Relaxed structures: Gd on AlGaAs2(001)

The contact is strained to fit the semiconductor's face, in one or more orientations, and the learned potential PET-MAD chose the terminations. DFT then relaxed each cell, with the semiconductor's middle held.

A periodic cell with two interfaces (Al16As36Ga16Gd33), relaxed in r2SCAN:
101
Lattice="4.0147 4.0147 0 -8.0294 8.0294 0 2.7265 -1.6061 39.2679" pbc="T T T"
As -2.007 4.015 0
As 2.007 4.015 0
As -6.022 8.029 0
As -2.007 8.029 0
Al 2.007 2.007 1.411
Al -2.007 6.022 1.411
Al 2.007 6.022 1.411
Al -2.007 10.037 1.411
As 0 2.007 2.822
As -4.015 6.022 2.822
As 0 6.022 2.822
As -4.015 10.037 2.822
Ga 0 4.015 4.245
Ga 4.015 4.015 4.245
Ga -4.015 8.029 4.245
Ga 0 8.029 4.245
As 2.01 4.03 5.624
As -2.004 4.083 5.71
As -6.017 7.966 5.692
As -2.012 8.019 5.654
Al 1.965 2.017 6.982
Al 2.102 6.031 7.016
Al -1.954 9.934 7.144
Al -2.06 6.127 7.177
As 0.109 5.998 8.497
As -4.059 10.103 8.463
As 0.041 2.036 8.603
As -4.051 6.014 8.719
Gd -1.841 4.079 9.687
Gd 2.057 4.056 9.735
Gd -5.925 8.117 9.672
Ga 0.203 6.355 10.978
Ga -3.862 10.229 10.991
Gd -0.966 9.044 11.423
Ga 0.103 3.997 11.91
Ga -3.873 7.863 12.007
Gd 2.267 2.34 13.28
Gd 2.055 6.289 13.253
Gd -1.825 6.221 13.385
As -3.92 4.332 14.151
As 4.047 4.353 14.267
As 0.022 4.198 14.402
As -3.537 8.683 14.492
Gd -5.537 6.795 14.67
Gd 0.375 2.027 16.481
Gd -2.222 4.401 16.574
Gd -1.724 7.784 16.662
Gd 3.821 2.365 16.815
Gd 1.342 5.054 16.801
Gd -3.949 6 19.002
Gd 1.729 0.417 19.214
Gd -0.842 3.05 19.399
Gd -0.405 6.506 19.47
Gd 2.555 3.62 19.875
Gd -3.044 9.151 20.085
Gd -2.361 4.568 21.904
Gd 0.475 1.651 22.258
Gd 0.963 5.238 22.342
Gd -4.966 7.121 22.407
Gd -1.535 7.761 22.654
Gd 3.821 2.313 23.48
As 2.895 5.238 24.704
As -1.149 5.548 24.707
As -1.252 9.661 25.023
Gd 0.884 7.556 25.094
Gd 0.755 3.357 25.203
Gd -3.133 7.57 25.845
Gd 1.58 0.162 25.886
Al 3.709 2.133 27.279
Gd 2.639 5.212 27.611
Gd -1.244 5.104 27.837
As 0.65 7.199 27.803
Al 1.187 2.57 28.044
Gd -1.006 9.474 28.098
Al -3.505 8.084 28.916
Al 0.898 0.066 29.071
As 2.766 4.388 30.472
Gd 0.813 6.709 30.526
As 2.758 0.241 30.638
As -1.101 4.529 30.7
As -1.554 8.37 30.742
Ga 2.799 2.401 31.967
Ga -5.396 6.348 32.14
Ga -0.905 2.335 32.155
Ga -1.517 6.373 32.28
As 0.933 2.407 33.637
As 4.688 2.415 33.583
As 0.766 6.438 33.564
As -3.447 6.409 33.661
Al 0.719 0.401 35.012
Al -3.295 4.416 35.012
Al 0.719 4.416 35.012
Al -3.296 8.431 35.012
As 2.727 0.401 36.424
As -1.288 4.416 36.424
As 2.727 4.416 36.424
As -1.288 8.431 36.424
Ga -1.288 2.409 37.846
Ga 2.727 2.409 37.846
Ga -5.303 6.423 37.846
Ga -1.288 6.423 37.846
